Relaxed point defects in BeZn2Se3 (I-4m2)

Each is one defect in a periodic cell, named by the atoms that it adds and removes. Nearby atoms may have rearranged, and its site needn't be the most stable one. Unless it was free, the lattice is the bulk crystal's, which may come from another functional.

One Se vacancy (Be10Se29Zn20), relaxed in r2SCAN+rVV10:
59
Lattice="5.7871 1.929 8.2933 5.7871 -5.7871 -8.2933 9.6451 13.5031 8.2933" pbc="T T T"
Zn 7.728 -3.864 -5.614
Se 7.725 -1.927 -4.153
Zn 5.769 -1.916 -2.709
Zn 9.663 -1.939 -2.692
Zn 9.65 1.925 -2.678
Se 5.795 0.014 -1.222
Se 9.645 -0.012 -1.2
Be 3.905 -0.057 0.032
Be 0.024 -0.009 -0.02
Be 7.698 -0.003 0.021
Be 11.557 0.003 0.025
Be 11.53 3.904 0.048
Se 7.674 -1.958 1.231
Se 11.58 -1.93 1.204
Se 3.876 1.9 1.206
Se 7.704 1.964 1.192
Se 11.571 1.958 1.221
Se 15.466 5.774 1.196
Se 11.535 5.846 1.25
Zn 13.515 5.818 2.647
Zn 9.629 -1.866 2.657
Zn 5.797 1.769 2.695
Zn 13.516 1.946 2.693
Zn 9.628 2.098 2.692
Zn 5.847 5.692 2.667
Zn 9.74 6.388 2.972
Se 9.627 0.101 4.112
Se 5.813 3.751 4.142
Se 13.518 3.889 4.144
Se 9.669 4.11 4.107
Se 17.33 7.696 4.136
Se 13.43 7.756 4.114
Zn 11.268 7.72 5.273
Zn 7.77 3.822 5.584
Zn 11.564 3.896 5.617
Zn 15.373 7.733 5.592
Zn 11.544 11.549 5.585
Zn 7.487 7.717 5.81
Se 11.547 5.889 7.01
Se 11.528 9.563 6.981
Se 7.755 1.895 7.082
Se 7.735 5.745 7.108
Se 15.428 5.803 7.076
Se 19.316 9.624 7.059
Se 7.713 9.686 7.117
Se 15.427 9.655 7.057
Be 9.692 5.786 8.297
Be 13.51 5.862 8.297
Be 9.685 9.628 8.281
Be 13.481 9.604 8.27
Be 17.385 9.65 8.281
Se 9.67 7.707 9.518
Se 13.592 11.48 9.548
Se 13.604 7.769 9.573
Zn 11.628 11.564 10.945
Zn 15.521 10.978 11.227
Se 11.613 9.601 12.419
Se 15.429 13.249 12.377
Zn 13.519 13.499 13.847
